Relaxed structures: Fm-3m Ag(100) on Fm-3m PbSe(100)

9 cells of Ag(100) on 4 of PbSe(100), with [01-1] along [011]; the film is strained by +0.3% and +0.3% in the plane and −0.5% along its normal. The learned potential PET-MAD placed the film on the substrate, for up to three pairs of terminations. DFT then relaxed up to 6 Å on each side of the interface, with the rest of the substrate held and the rest of the film rigid, and the same atoms of each slab alone.

The interface (Ag54Pb32Se32), relaxed in r2SCAN+rVV10:
118
Lattice="8.6904 0 0 0 8.6904 0 0 0 48" pbc="T T F"
Pb 2.167 2.171 6.919
Pb 6.513 2.171 6.919
Se 4.343 4.338 6.899
Se 8.688 4.338 6.899
Pb 2.167 6.516 6.919
Pb 6.513 6.516 6.919
Se 4.343 8.683 6.899
Se 8.688 8.683 6.899
Pb 4.342 0 9.797
Pb 8.687 0 9.797
Se 2.168 2.169 9.804
Se 6.513 2.169 9.804
Pb 4.342 4.345 9.797
Pb 8.687 4.345 9.797
Se 2.168 6.514 9.804
Se 6.513 6.514 9.804
Se 0 0 13.006
Se 4.345 0 13.006
Pb 2.173 2.173 13.006
Pb 6.518 2.173 13.006
Se 0 4.345 13.006
Se 4.345 4.345 13.006
Pb 2.173 6.518 13.006
Pb 6.518 6.518 13.006
Pb 0 0 16.078
Pb 4.345 0 16.078
Se 2.173 2.173 16.078
Se 6.518 2.173 16.078
Pb 0 4.345 16.078
Pb 4.345 4.345 16.078
Se 2.173 6.518 16.078
Se 6.518 6.518 16.078
Se 0 0 19.151
Se 4.345 0 19.151
Pb 2.173 2.173 19.151
Pb 6.518 2.173 19.151
Se 0 4.345 19.151
Se 4.345 4.345 19.151
Pb 2.173 6.518 19.151
Pb 6.518 6.518 19.151
Pb 0 0 22.223
Pb 4.345 0 22.223
Se 2.173 2.173 22.223
Se 6.518 2.173 22.223
Pb 0 4.345 22.223
Pb 4.345 4.345 22.223
Se 2.173 6.518 22.223
Se 6.518 6.518 22.223
Pb 2.168 2.17 25.265
Pb 6.514 2.176 25.329
Se 4.341 4.341 25.286
Se 8.686 4.34 25.28
Pb 2.168 6.513 25.27
Pb 6.514 6.506 25.334
Se 4.342 8.686 25.334
Se 8.683 8.686 25.33
Se 2.166 2.156 28.268
Pb 0.02 4.334 28.325
Pb 4.308 4.335 28.326
Se 2.166 6.517 28.278
Pb 0.001 8.683 28.346
Pb 4.328 8.682 28.347
Se 6.512 2.179 28.376
Se 6.513 6.493 28.378
Ag 2.104 2.823 30.908
Ag 2.107 5.757 30.91
Ag 5.012 2.826 30.986
Ag 7.879 2.822 30.968
Ag 5.015 5.762 30.995
Ag 7.882 5.76 30.977
Ag 2.101 8.634 31.02
Ag 5.003 8.638 31.169
Ag 7.887 8.635 31.154
Ag 0.663 4.288 32.927
Ag 3.538 4.291 32.938
Ag 0.672 1.425 33.017
Ag 3.527 1.427 33.025
Ag 6.452 4.29 33.007
Ag 0.673 7.154 33.022
Ag 3.527 7.157 33.029
Ag 6.45 1.431 33.071
Ag 6.45 7.154 33.075
Ag 2.1 2.865 35.041
Ag 2.101 5.714 35.042
Ag 4.984 2.859 35.057
Ag 7.913 2.857 35.057
Ag 4.985 5.723 35.058
Ag 7.912 5.721 35.057
Ag 2.1 8.636 35.053
Ag 4.987 8.637 35.059
Ag 7.908 8.636 35.059
Ag 0.653 1.393 37.112
Ag 3.55 1.393 37.112
Ag 6.446 1.393 37.112
Ag 0.653 4.29 37.112
Ag 3.55 4.29 37.112
Ag 6.446 4.29 37.112
Ag 0.653 7.186 37.112
Ag 3.55 7.186 37.112
Ag 6.446 7.186 37.112
Ag 2.098 2.839 39.149
Ag 4.995 2.839 39.149
Ag 7.892 2.839 39.149
Ag 2.098 5.736 39.149
Ag 4.995 5.736 39.149
Ag 7.892 5.736 39.149
Ag 2.098 8.633 39.149
Ag 4.995 8.633 39.149
Ag 7.892 8.633 39.149
Ag 0.649 1.392 41.147
Ag 3.546 1.392 41.147
Ag 6.442 1.392 41.147
Ag 0.649 4.289 41.147
Ag 3.546 4.289 41.147
Ag 6.442 4.289 41.147
Ag 0.649 7.186 41.147
Ag 3.546 7.186 41.147
Ag 6.442 7.186 41.147

The strained slab of Fm-3m Ag(100) alone (Ag54), relaxed in r2SCAN+rVV10:
54
Lattice="8.6904 0 0 0 8.6904 0 0 0 24" pbc="T T F"
Ag 2.102 2.838 6.956
Ag 4.999 2.838 6.956
Ag 7.896 2.838 6.956
Ag 2.102 5.735 6.956
Ag 4.999 5.735 6.956
Ag 7.896 5.735 6.956
Ag 2.102 8.632 6.956
Ag 4.999 8.632 6.956
Ag 7.896 8.632 6.956
Ag 0.654 1.39 8.935
Ag 3.551 1.39 8.935
Ag 6.448 1.39 8.935
Ag 0.654 4.286 8.935
Ag 3.551 4.286 8.935
Ag 6.448 4.286 8.935
Ag 0.654 7.183 8.935
Ag 3.551 7.183 8.935
Ag 6.448 7.183 8.935
Ag 2.103 2.838 10.962
Ag 5 2.838 10.962
Ag 7.897 2.838 10.962
Ag 2.103 5.735 10.962
Ag 5 5.735 10.962
Ag 7.897 5.735 10.962
Ag 2.103 8.631 10.962
Ag 5 8.631 10.962
Ag 7.897 8.631 10.962
Ag 0.655 1.389 13.014
Ag 3.552 1.389 13.014
Ag 6.449 1.389 13.014
Ag 0.655 4.286 13.014
Ag 3.552 4.286 13.014
Ag 6.449 4.286 13.014
Ag 0.655 7.183 13.014
Ag 3.552 7.183 13.014
Ag 6.449 7.183 13.014
Ag 2.101 2.835 15.051
Ag 4.997 2.835 15.051
Ag 7.894 2.835 15.051
Ag 2.101 5.732 15.051
Ag 4.997 5.732 15.051
Ag 7.894 5.732 15.051
Ag 2.101 8.629 15.051
Ag 4.997 8.629 15.051
Ag 7.894 8.629 15.051
Ag 0.651 1.389 17.048
Ag 3.548 1.389 17.048
Ag 6.445 1.389 17.048
Ag 0.651 4.286 17.048
Ag 3.548 4.286 17.048
Ag 6.445 4.286 17.048
Ag 0.651 7.182 17.048
Ag 3.548 7.182 17.048
Ag 6.445 7.182 17.048
